Relaxed crystal structures

Hf4BN2 (R-3m), relaxed in r2SCAN:
{"group": "R-3m", "cell": {"a": 3.281, "c": 31.478}, "sites": [["Hf", "6c", 0, 0, 0.1256], ["Hf", "6c", 0, 0, 0.2907], ["B", "3a", 0, 0, 0], ["N", "6c", 0, 0, 0.4207]]}

Hf4BN2 (Cmcm), relaxed in PBEsol:
{"group": "Cmcm", "cell": {"a": 3.25, "b": 10.501, "c": 10.946}, "sites": [["Hf", "4a", 0, 0, 0], ["Hf", "4c", 0, 0.4444, 0.25], ["Hf", "8f", 0, 0.2711, 0.6164], ["B", "4c", 0, 0.1086, 0.25], ["N", "8f", 0, 0.3646, 0.0636]]}

ScHf6N (C2/c), relaxed in r2SCAN:
{"group": "C2/c", "cell": {"a": 10.715, "b": 5.565, "c": 10.983, "beta": 100.19}, "sites": [["Sc", "4e", 0, 0.0852, 0.25], ["Hf", "8f", 0.0733, 0.4173, 0.8961], ["Hf", "8f", 0.1426, 0.0769, 0.5376], ["Hf", "8f", 0.2135, 0.4168, 0.1745], ["N", "4c", 0.25, 0.25, 0]]}

Hf4BN2 (R-3m), relaxed in PBEsol:
{"group": "R-3m", "cell": {"a": 3.263, "c": 31.207}, "sites": [["Hf", "6c", 0, 0, 0.1254], ["Hf", "6c", 0, 0, 0.2903], ["B", "3a", 0, 0, 0], ["N", "6c", 0, 0, 0.4207]]}
